Relaxed structures from a DFT study of interstitial O in a stack of monoclinic HfO2(010) between Mo(110) electrodes with 5.6 more O per nm²

They can include metastable forms and reference structures, such as a clean host or a free molecule. Learned potentials proposed many of the starting structures, and made any amorphous part.

A periodic cell (Hf56Mo75O125), relaxed in r2SCAN:
256
Lattice="10.59 0 0 -1.6816 10.0883 0 -0.1836 -0.7258 30.254" pbc="T T T"
Mo 4.987 2.479 0.048
Mo 7.868 5.633 0.003
Mo 8.13 8.331 0.048
Mo 7.569 0.486 0.1
Mo 7.643 3.077 0.086
Mo -0.197 3.814 0.124
Mo -0.057 6.447 0.072
Mo 0.217 9.095 0.106
Mo 3.761 3.426 2.136
Mo 4.002 6.111 2.123
Mo 4.233 8.779 2.12
Mo 6.998 9.485 2.146
Mo 0.781 0.031 2.153
Mo 3.493 0.712 2.173
Mo 6.187 1.376 2.152
Mo 8.968 2.08 2.242
Mo 1.032 2.705 2.174
Mo 6.458 4.096 2.244
Mo 9.142 4.765 2.241
Mo 1.304 5.437 2.22
Mo 6.671 6.777 2.211
Mo -1.169 7.411 2.22
Mo 1.537 8.091 2.206
Mo 7.426 0.397 4.395
Mo 10.124 1.057 4.399
Mo 2.261 1.736 4.389
Mo 4.961 2.409 4.376
Mo 7.675 3.088 4.389
Mo -0.193 3.753 4.43
Mo 2.521 4.445 4.384
Mo 5.202 5.094 4.403
Mo 7.937 5.771 4.431
Mo 0.057 6.434 4.435
Mo 2.786 7.134 4.406
Mo 5.491 7.788 4.385
Mo 8.208 8.468 4.428
Mo 0.315 9.124 4.419
Mo 3.038 9.801 4.369
Mo 6.216 1.375 6.523
Mo 1.072 2.756 6.549
Mo 3.51 0.736 6.595
Mo 8.933 2.06 6.623
Mo 3.741 3.427 6.649
Mo 6.422 4.087 6.575
Mo 9.175 4.768 6.628
Mo 1.279 5.448 6.646
Mo 3.983 6.117 6.647
Mo 6.692 6.769 6.611
Mo 1.539 8.131 6.631
Mo 4.266 8.81 6.633
Mo 6.971 9.434 6.634
Mo 0.786 0.028 6.663
Mo -1.185 7.421 6.684
Mo 10.216 1.282 8.7
Mo 5.045 2.334 8.704
Mo 7.609 2.931 8.727
Mo 7.876 5.632 8.75
Mo 3.106 9.821 8.686
Mo 2.262 1.717 8.8
Mo 2.403 4.328 8.819
Mo 0.28 9.18 8.751
Mo 7.437 0.415 8.858
Mo -0.198 3.902 8.874
Mo 5.287 5.118 8.855
Mo 2.711 7.185 8.859
Mo 5.492 7.717 8.867
Mo 8.018 8.429 8.93
Mo 0.07 6.544 8.963
O 9.324 0.08 10.011
O 3.546 5.466 10.05
O 9.421 5.416 10.212
O -0.9 8.127 10.2
O 4.031 7.94 10.417
O 2.123 0.333 10.532
O -0.21 2.509 10.524
O 2.411 2.952 10.479
O 1.369 7.072 10.541
O 6.569 5.247 10.576
O 6.774 7.872 10.591
O 5.038 2.831 10.65
O 7.815 2.881 10.708
O 6.991 0.371 10.877
Hf 3.712 1.494 11.479
Hf 8.866 1.364 11.636
Hf 8.044 6.442 11.566
Hf 2.86 6.472 11.76
Hf 0.971 3.453 11.976
Hf 6.369 3.628 12.01
Hf 5.325 8.783 11.998
Hf 0.251 8.879 12.005
O 2.299 9.633 12.062
O 2.613 4.69 12.604
O 0.39 -0.094 12.746
O 7.972 4.816 12.739
O 8.536 -0.258 12.843
O -1.206 7.414 12.911
O 2.281 2.193 12.955
O -0.405 2.314 13.06
O 4.9 2.292 13.088
O 1.449 7.319 13.09
O 6.702 7.305 13.07
O 4.059 7.41 13.072
O 7.56 2.311 13.171
O 0.069 4.791 13.287
O 5.301 4.827 13.322
O 6.122 -0.253 13.533
O 0.719 9.653 13.931
Hf 8.068 8.71 13.996
Hf 3.678 3.69 14.113
Hf 2.667 8.899 14.109
Hf 9.015 3.693 14.153
Hf 1.111 1.103 14.42
Hf 0.15 6.482 14.529
Hf 6.267 1.437 14.622
Hf 5.413 6.489 14.569
O 9.93 0.299 15.173
O 3.695 5.417 15.2
O 9.036 5.431 15.229
O 4.538 0.423 15.337
O 2.422 2.767 15.52
O 7.726 2.821 15.641
O -1.081 7.875 15.617
O 6.85 7.862 15.578
O -0.241 2.799 15.657
O 5.056 2.876 15.689
O 1.562 7.824 15.66
O 4.201 7.858 15.699
O 1.072 5.381 15.98
O 6.362 5.412 16.017
O 7.246 0.372 16.051
O 1.792 0.46 16.257
Hf 9.002 1.404 16.661
Hf 2.796 6.474 16.7
Hf 8.091 6.491 16.678
Hf 3.599 1.458 16.768
Hf 1.047 3.647 17.078
Hf 6.365 3.691 17.147
Hf 0.204 8.721 17.134
Hf 5.509 8.726 17.13
O 3.632 -0.318 17.829
O 8.979 -0.33 17.781
O 2.807 4.71 17.77
O 8.091 4.752 17.799
O -0.36 2.268 18.185
O 4.927 2.299 18.21
O -1.214 7.338 18.163
O 4.076 7.335 18.21
O 2.269 2.321 18.295
O 7.587 2.289 18.263
O 1.437 7.32 18.282
O 6.724 7.337 18.255
O 0.154 4.718 18.608
O 1.024 -0.358 18.727
O 6.298 -0.319 18.653
O 5.446 4.74 18.653
Hf 3.695 3.708 19.295
Hf 9.002 3.68 19.264
Hf 2.855 8.724 19.294
Hf 8.16 8.728 19.291
Hf 0.991 1.412 19.731
Hf 6.296 1.426 19.724
Hf 0.152 6.446 19.719
Hf 5.439 6.482 19.724
O 4.549 0.371 20.411
O 9.828 0.377 20.396
O 3.69 5.435 20.396
O 8.991 5.418 20.376
O 2.43 2.811 20.8
O 7.717 2.821 20.77
O 1.578 7.866 20.792
O 6.87 7.87 20.776
O -0.227 2.815 20.854
O 5.07 2.815 20.86
O -1.066 7.84 20.866
O 4.224 7.855 20.895
O 7.194 0.381 21.248
O 1.061 5.414 21.234
O 6.344 5.433 21.236
O 1.892 0.388 21.275
Hf 3.648 1.417 21.885
Hf 8.939 1.437 21.878
Hf 2.794 6.48 21.902
Hf 8.091 6.475 21.869
Hf 1.07 3.658 22.311
Hf 6.354 3.688 22.297
Hf 0.224 8.715 22.317
Hf 5.506 8.729 22.33
O 3.64 -0.304 23.036
O 8.938 -0.295 23.012
O 2.805 4.734 22.993
O 8.101 4.738 22.958
O -0.351 2.268 23.373
O 4.923 2.285 23.371
O 7.574 2.297 23.418
O -1.216 7.346 23.383
O 1.43 7.335 23.433
O 4.065 7.344 23.434
O 6.721 7.338 23.434
O 2.286 2.29 23.488
O 6.265 -0.309 23.829
O 0.163 4.723 23.806
O 5.446 4.724 23.827
O 1.03 -0.322 23.864
Hf 9 3.693 24.435
Hf 3.698 3.682 24.465
Hf 2.866 8.766 24.514
Hf 8.178 8.752 24.453
Hf 6.271 1.449 24.893
Hf 0.161 6.435 24.887
Hf 5.452 6.452 24.917
Hf 1.026 1.395 24.967
O 3.727 5.359 25.635
O 9.003 5.422 25.566
O 9.948 0.315 25.689
O 4.607 0.361 25.735
O 7.684 2.872 25.89
O 1.601 7.803 25.923
O 6.931 7.869 25.91
O -0.266 2.811 25.98
O 5.08 2.823 26.011
O 2.378 2.876 26.007
O -1.024 7.845 26.094
O 4.255 7.77 26.194
O 7.291 0.345 26.274
O 1.028 5.412 26.435
O 6.396 5.478 26.419
O 2.088 0.362 26.478
Hf 8.886 1.517 27.03
Hf 3.689 1.661 27.141
Hf 2.785 6.37 27.112
Hf 8.154 6.495 27.106
Hf 0.299 8.651 27.409
Hf 5.687 8.759 27.361
Hf 6.422 3.735 27.495
Hf 0.895 3.603 27.551
O 8.081 4.832 28.23
O 7.405 2.193 28.329
O 8.709 -0.093 28.395
O -0.443 2.236 28.484
O 2.177 2.341 28.526
O 4.738 3.052 28.508
O 2.145 4.939 28.536
O 6.806 7.382 28.49
O 1.96 7.798 28.464
O -0.89 7.201 28.673
O 3.945 0.479 28.849
O 4.218 6.06 28.836
O 1.119 -0.285 28.932
O 4.506 8.783 29.035
Mo 9.935 0.372 30.071
Mo 2.139 0.999 30.201
Mo 2.185 3.66 30.228
Mo 5.021 4.459 30.17
Mo 2.492 6.336 30.163
Mo 5.402 7.066 30.171
Mo 2.68 8.995 30.192

A periodic cell (Hf56Mo75O125), relaxed in r2SCAN:
256
Lattice="10.59 0 0 -1.6816 10.0883 0 -0.1836 -0.7258 30.254" pbc="T T T"
Mo 4.987 2.487 0.043
Mo 7.865 5.636 0
Mo 8.131 8.338 0.041
Mo 7.57 0.492 0.092
Mo 7.641 3.083 0.083
Mo -0.198 3.824 0.12
Mo -0.061 6.452 0.065
Mo 0.217 9.099 0.1
Mo 0.778 0.038 2.143
Mo 6.184 1.384 2.147
Mo 3.755 3.435 2.13
Mo 3.998 6.118 2.118
Mo 4.23 8.785 2.113
Mo 6.995 9.492 2.14
Mo 3.49 0.72 2.167
Mo 8.965 2.088 2.235
Mo 1.029 2.714 2.169
Mo 6.453 4.104 2.24
Mo 9.137 4.772 2.239
Mo 1.3 5.443 2.216
Mo 6.666 6.785 2.206
Mo -1.174 7.418 2.215
Mo 1.533 8.097 2.201
Mo 7.417 0.407 4.382
Mo 10.115 1.069 4.392
Mo 2.256 1.749 4.378
Mo 4.954 2.42 4.366
Mo 7.667 3.1 4.385
Mo -0.197 3.765 4.426
Mo 2.515 4.456 4.379
Mo 5.192 5.104 4.398
Mo 7.927 5.778 4.427
Mo 0.049 6.443 4.431
Mo 2.778 7.14 4.399
Mo 5.483 7.796 4.379
Mo 8.199 8.476 4.42
Mo 0.309 9.135 4.408
Mo 3.031 9.81 4.359
Mo 6.206 1.386 6.51
Mo 1.066 2.777 6.543
Mo 0.779 0.043 6.638
Mo 3.506 0.756 6.579
Mo 8.922 2.07 6.608
Mo 3.728 3.443 6.649
Mo 6.402 4.093 6.567
Mo 9.161 4.781 6.628
Mo 6.67 6.776 6.609
Mo 1.531 8.139 6.617
Mo 4.247 8.819 6.615
Mo 6.957 9.441 6.619
Mo 1.273 5.463 6.653
Mo 3.964 6.13 6.651
Mo -1.197 7.431 6.671
Mo 3.083 9.834 8.644
Mo 10.217 1.294 8.672
Mo 5.027 2.364 8.723
Mo 7.569 2.944 8.704
Mo 7.855 5.642 8.74
Mo 0.279 9.196 8.704
Mo 7.421 0.41 8.832
Mo 2.259 1.723 8.797
Mo 2.397 4.33 8.836
Mo -0.207 3.915 8.864
Mo 5.253 5.135 8.856
Mo 0.077 6.55 8.949
Mo 2.702 7.204 8.895
Mo 5.449 7.749 8.871
Mo 7.998 8.43 8.893
O 9.316 0.09 9.958
O 3.519 5.481 10.085
O -0.888 8.164 10.136
O 9.393 5.445 10.196
O -0.248 2.541 10.507
O 2.385 2.917 10.518
O 6.763 7.836 10.539
O 4.026 7.942 10.505
O 2.211 0.258 10.551
O 6.5 5.225 10.573
O 1.368 7.098 10.617
O 4.993 2.763 10.692
O 7.746 2.93 10.676
O 6.98 0.372 10.874
Hf 8.814 1.416 11.554
Hf 3.637 1.497 11.579
Hf 7.978 6.383 11.584
Hf 2.879 6.474 11.83
Hf 0.273 8.674 11.888
Hf 0.967 3.426 12.001
Hf 6.321 3.591 12.031
Hf 5.379 8.772 12.005
O 2.038 9.739 12.506
O 7.124 9.736 12.577
O 2.595 4.694 12.652
O 7.928 4.777 12.762
O -1.225 7.344 12.784
O -0.384 2.236 13.011
O 2.282 2.21 13.05
O 4.918 2.266 13.145
O 7.6 2.282 13.137
O 6.687 7.291 13.074
O 4.043 7.441 13.135
O 1.414 7.385 13.154
O -0.764 9.766 13.211
O 0.058 4.762 13.274
O 5.259 4.836 13.297
O 6.242 -0.256 13.543
Hf 8.122 8.681 13.996
Hf 3.696 3.684 14.147
Hf 9.033 3.653 14.155
Hf 2.73 8.961 14.33
Hf 1.041 1.196 14.631
Hf 0.182 6.418 14.572
Hf 5.421 6.478 14.593
Hf 6.434 1.425 14.69
O 9.713 0.376 14.925
O 2.668 0.039 15.212
O 3.725 5.389 15.249
O 9.053 5.411 15.224
O -1.056 7.88 15.524
O 4.99 0.324 15.618
O 2.458 2.727 15.61
O -0.172 2.834 15.614
O 6.886 7.849 15.572
O 7.805 2.81 15.656
O 5.112 2.858 15.671
O 1.589 7.747 15.671
O 4.234 7.835 15.731
O 1.105 5.321 15.984
O 6.393 5.389 16.006
O 7.429 0.36 16.096
O 0.81 0.606 16.62
Hf 9.207 1.298 16.689
Hf 3.714 1.447 16.693
Hf 8.111 6.485 16.68
Hf 2.797 6.458 16.753
Hf 0.133 8.948 17.001
Hf 1.086 3.618 17.141
Hf 6.426 3.676 17.161
Hf 5.546 8.735 17.151
O 9.03 -0.374 17.841
O 3.547 -0.267 17.792
O 2.807 4.697 17.815
O 8.114 4.759 17.806
O -1.198 7.366 18.105
O -0.321 2.329 18.25
O 4.979 2.292 18.18
O 4.083 7.337 18.231
O 2.341 2.277 18.303
O 7.63 2.291 18.293
O 1.465 7.339 18.278
O 6.734 7.314 18.256
O 6.27 -0.311 18.623
O 0.171 4.749 18.611
O 5.468 4.73 18.647
O 1.128 -0.451 18.879
Hf 3.733 3.678 19.299
Hf 9.021 3.69 19.284
Hf 2.82 8.737 19.261
Hf 8.212 8.693 19.332
Hf 1.03 1.384 19.73
Hf 6.323 1.421 19.714
Hf 0.174 6.487 19.681
Hf 5.445 6.475 19.722
O 4.532 0.381 20.385
O 9.849 0.375 20.398
O 3.715 5.416 20.404
O 8.999 5.441 20.369
O 2.452 2.811 20.806
O 7.739 2.823 20.793
O 1.586 7.885 20.794
O 6.879 7.859 20.788
O -0.208 2.814 20.874
O 5.098 2.803 20.853
O -1.054 7.826 20.898
O 4.223 7.861 20.886
O 7.208 0.373 21.239
O 1.074 5.428 21.219
O 6.356 5.425 21.241
O 1.89 0.411 21.337
Hf 3.663 1.411 21.888
Hf 8.962 1.433 21.875
Hf 2.804 6.481 21.881
Hf 8.105 6.464 21.876
Hf 1.085 3.669 22.298
Hf 6.371 3.681 22.295
Hf 0.237 8.715 22.326
Hf 5.514 8.723 22.321
O 3.662 -0.308 23.038
O 8.95 -0.301 23.01
O 2.817 4.743 22.992
O 8.113 4.731 22.964
O -0.337 2.262 23.387
O 4.935 2.287 23.37
O 7.589 2.289 23.427
O -1.209 7.342 23.402
O 1.442 7.334 23.438
O 4.076 7.341 23.432
O 6.728 7.336 23.441
O 2.299 2.299 23.496
O 6.278 -0.313 23.831
O 0.171 4.722 23.806
O 5.457 4.721 23.832
O 1.045 -0.331 23.886
Hf 9.01 3.686 24.435
Hf 3.704 3.686 24.457
Hf 2.878 8.759 24.512
Hf 8.183 8.753 24.455
Hf 6.278 1.446 24.887
Hf 0.166 6.434 24.882
Hf 5.457 6.451 24.908
Hf 1.03 1.401 24.957
O 3.73 5.359 25.638
O 9.009 5.416 25.571
O 9.952 0.316 25.695
O 4.613 0.36 25.736
O 7.689 2.871 25.895
O 1.606 7.804 25.927
O 6.936 7.87 25.914
O -0.263 2.811 25.986
O 5.085 2.821 26.01
O 2.382 2.88 26.013
O -1.021 7.841 26.105
O 4.258 7.769 26.195
O 7.295 0.347 26.279
O 1.031 5.412 26.439
O 6.399 5.48 26.422
O 2.095 0.366 26.482
Hf 8.891 1.515 27.03
Hf 3.694 1.661 27.133
Hf 2.787 6.371 27.107
Hf 8.156 6.492 27.1
Hf 0.303 8.656 27.399
Hf 5.689 8.758 27.356
Hf 0.902 3.602 27.543
Hf 6.425 3.733 27.485
O 8.081 4.832 28.233
O 7.407 2.196 28.332
O 8.706 -0.092 28.402
O -0.438 2.232 28.489
O 2.18 2.344 28.531
O 4.74 3.057 28.506
O 2.148 4.94 28.537
O 6.806 7.383 28.492
O 1.958 7.799 28.471
O -0.892 7.201 28.688
O 3.946 0.485 28.849
O 4.218 6.064 28.836
O 1.12 -0.284 28.928
O 4.506 8.786 29.033
Mo 9.937 0.379 30.068
Mo 2.145 0.998 30.194
Mo 2.185 3.666 30.224
Mo 5.021 4.465 30.167
Mo 2.487 6.341 30.158
Mo 5.4 7.072 30.168
Mo 2.681 9.002 30.189

A periodic cell (Hf56Mo75O124), relaxed in r2SCAN:
255
Lattice="10.59 0 0 -1.6816 10.0883 0 -0.1836 -0.7258 30.254" pbc="T T T"
Mo 4.961 2.473 0.047
Mo 7.848 5.633 0.011
Mo 7.547 0.484 0.105
Mo 7.618 3.076 0.086
Mo -0.224 3.823 0.121
Mo -0.077 6.449 0.07
Mo 8.102 8.344 0.069
Mo 0.181 9.106 0.111
Mo 6.159 1.372 2.147
Mo 3.734 3.423 2.138
Mo 3.978 6.108 2.122
Mo 4.212 8.774 2.116
Mo 0.76 0.033 2.163
Mo 3.464 0.707 2.169
Mo 8.943 2.077 2.24
Mo 1.008 2.703 2.174
Mo 6.431 4.09 2.243
Mo 9.118 4.761 2.242
Mo 1.279 5.435 2.219
Mo 6.648 6.769 2.211
Mo -1.194 7.407 2.221
Mo 1.514 8.088 2.206
Mo 6.971 9.48 2.153
Mo 7.398 0.387 4.39
Mo 10.101 1.052 4.398
Mo 2.24 1.731 4.388
Mo 4.932 2.395 4.374
Mo 7.646 3.075 4.388
Mo -0.212 3.747 4.428
Mo 2.504 4.439 4.387
Mo 5.178 5.085 4.403
Mo 7.913 5.759 4.428
Mo 0.039 6.428 4.434
Mo 2.762 7.123 4.402
Mo 5.463 7.779 4.39
Mo 8.187 8.457 4.43
Mo 0.295 9.118 4.422
Mo 3.014 9.794 4.37
Mo 6.186 1.36 6.537
Mo 3.494 0.727 6.608
Mo 8.904 2.042 6.611
Mo 1.054 2.744 6.552
Mo 3.712 3.407 6.65
Mo 6.39 4.061 6.561
Mo 9.158 4.751 6.612
Mo 6.672 6.759 6.616
Mo 1.514 8.122 6.63
Mo 4.238 8.79 6.622
Mo 6.955 9.432 6.624
Mo 0.766 0.018 6.658
Mo 1.26 5.444 6.655
Mo 3.958 6.109 6.658
Mo -1.205 7.409 6.686
Mo 10.19 1.267 8.68
Mo 7.572 2.916 8.703
Mo 7.853 5.591 8.713
Mo 3.029 9.803 8.669
Mo 7.397 0.359 8.832
Mo 2.245 1.682 8.837
Mo 5.027 2.359 8.753
Mo -0.208 3.878 8.842
Mo 2.41 4.266 8.845
Mo 5.25 5.068 8.82
Mo 5.506 7.752 8.847
Mo 0.243 9.177 8.75
Mo 0.078 6.511 8.931
Mo 2.717 7.173 8.858
Mo 8.008 8.428 8.926
O 9.375 0.058 10.039
O 3.511 5.446 10.051
O 9.434 5.362 10.195
O -0.922 8.123 10.248
O -0.249 2.515 10.509
O 2.446 2.898 10.519
O 4.191 7.761 10.48
O 6.506 5.2 10.598
O 1.296 7.041 10.615
O 6.818 7.86 10.609
O 1.993 0.339 10.727
O 7.774 2.886 10.71
O 5.027 2.57 10.762
O 7.033 0.347 10.907
Hf 8.038 6.359 11.451
Hf 3.679 1.275 11.649
Hf 8.822 1.371 11.559
Hf 2.9 6.572 11.717
O 2.461 9.326 11.689
Hf 0.969 3.526 11.857
Hf 0.333 8.737 11.884
Hf 6.322 3.576 11.98
Hf 5.376 8.762 11.977
O 2.607 4.813 12.6
O 7.982 4.751 12.732
O -1.208 7.267 12.854
O 7.018 9.774 12.856
O -0.351 2.238 13.011
O 2.271 2.413 12.979
O 6.705 7.205 13.045
O 4.08 7.444 13.139
O 4.879 2.286 13.196
O 7.57 2.275 13.177
O 1.437 7.417 13.17
O 0.073 4.739 13.325
O 5.297 4.816 13.333
O -1.068 9.742 13.365
O 6.13 -0.19 13.482
O 2.954 0.149 13.506
Hf 8.086 8.453 13.939
Hf 9.001 3.657 14.084
Hf 3.652 3.756 14.062
Hf 2.748 8.933 14.094
Hf 1.257 1.277 14.329
Hf 0.164 6.43 14.523
Hf 6.275 1.471 14.639
Hf 5.403 6.474 14.561
O 3.699 5.432 15.233
O 9.056 5.358 15.265
O 4.712 0.34 15.51
O -0.239 2.4 15.624
O 2.443 2.79 15.554
O -1.091 7.847 15.585
O 6.887 7.85 15.559
O 5.048 2.874 15.732
O 7.705 2.881 15.664
O 1.567 7.857 15.65
O 4.237 7.863 15.72
O 7.468 0.341 15.899
O 1.082 5.352 15.973
O 6.357 5.437 16.045
O 1.826 0.361 16.063
Hf 2.799 6.502 16.709
Hf 8.108 6.463 16.694
Hf 3.631 1.461 16.761
Hf 8.869 1.542 16.852
Hf 1.067 3.645 17.108
Hf 0.212 8.724 17.132
Hf 5.537 8.747 17.101
Hf 6.317 3.736 17.158
O 9.059 -0.299 17.698
O 2.772 4.718 17.789
O 8.077 4.761 17.84
O 3.576 -0.284 17.874
O 4.912 2.319 18.228
O -0.366 2.355 18.226
O -1.207 7.355 18.151
O 4.076 7.36 18.211
O 6.726 7.389 18.238
O 2.253 2.309 18.27
O 7.575 2.31 18.267
O 1.444 7.337 18.268
O 6.308 -0.263 18.582
O 0.163 4.76 18.605
O 1.012 -0.314 18.682
O 5.42 4.775 18.651
Hf 3.688 3.726 19.319
Hf 9.017 3.747 19.335
Hf 2.862 8.744 19.294
Hf 8.178 8.748 19.292
Hf 0.178 6.483 19.738
Hf 5.44 6.516 19.738
Hf 0.997 1.425 19.752
Hf 6.277 1.437 19.764
O 4.572 0.38 20.424
O 9.82 0.407 20.37
O 3.7 5.457 20.403
O 9.018 5.464 20.4
O 2.428 2.822 20.788
O 7.713 2.839 20.762
O -1.062 7.885 20.846
O 1.588 7.885 20.776
O 6.878 7.892 20.762
O -0.224 2.838 20.867
O 5.065 2.836 20.864
O 4.232 7.884 20.883
O 7.202 0.392 21.236
O 1.072 5.431 21.228
O 6.355 5.452 21.219
O 1.9 0.398 21.26
Hf 3.645 1.435 21.91
Hf 8.939 1.456 21.899
Hf 2.8 6.5 21.919
Hf 8.086 6.513 21.894
Hf 1.07 3.681 22.337
Hf 6.352 3.717 22.318
Hf 0.227 8.736 22.338
Hf 5.506 8.748 22.349
O 3.64 -0.29 23.034
O 8.943 -0.281 23.004
O 2.806 4.749 22.992
O 8.098 4.761 22.955
O -0.352 2.29 23.372
O 4.924 2.305 23.367
O 7.574 2.316 23.404
O 1.432 7.348 23.422
O -1.211 7.371 23.371
O 4.072 7.366 23.422
O 6.724 7.356 23.427
O 2.288 2.303 23.472
O 6.263 -0.284 23.814
O 0.16 4.748 23.799
O 5.445 4.749 23.818
O 1.031 -0.296 23.853
Hf 3.701 3.695 24.483
Hf 9.002 3.714 24.451
Hf 2.873 8.778 24.535
Hf 8.187 8.77 24.474
Hf 6.272 1.466 24.909
Hf 0.167 6.455 24.91
Hf 5.458 6.468 24.939
Hf 1.034 1.413 24.992
O 3.734 5.38 25.626
O 9.009 5.443 25.564
O 9.952 0.335 25.682
O 4.61 0.378 25.724
O 7.68 2.886 25.879
O 1.599 7.815 25.913
O 6.932 7.882 25.906
O -0.269 2.828 25.978
O 5.076 2.84 26.005
O 2.38 2.888 25.988
O -1.02 7.87 26.076
O 4.253 7.791 26.174
O 7.294 0.347 26.255
O 1.033 5.418 26.427
O 6.4 5.485 26.409
O 2.085 0.373 26.471
Hf 8.874 1.529 27.033
Hf 2.783 6.372 27.126
Hf 8.162 6.516 27.127
Hf 3.679 1.678 27.153
Hf 0.301 8.662 27.438
Hf 5.683 8.77 27.377
Hf 6.413 3.753 27.518
Hf 0.866 3.624 27.586
O 8.076 4.841 28.225
O 7.382 2.191 28.312
O 8.702 -0.085 28.38
O 1.971 7.801 28.439
O -0.47 2.247 28.482
O 2.158 2.347 28.509
O 4.718 3.056 28.499
O 2.132 4.948 28.537
O 6.799 7.388 28.481
O -0.885 7.204 28.63
O 3.931 0.473 28.828
O 4.208 6.061 28.823
O 1.085 -0.274 28.927
O 4.489 8.788 29.028
Mo 9.91 0.369 30.078
Mo 2.108 1.006 30.206
Mo 2.17 3.656 30.236
Mo 5.003 4.452 30.168
Mo 2.474 6.341 30.171
Mo 5.382 7.061 30.176
Mo 2.65 8.991 30.187
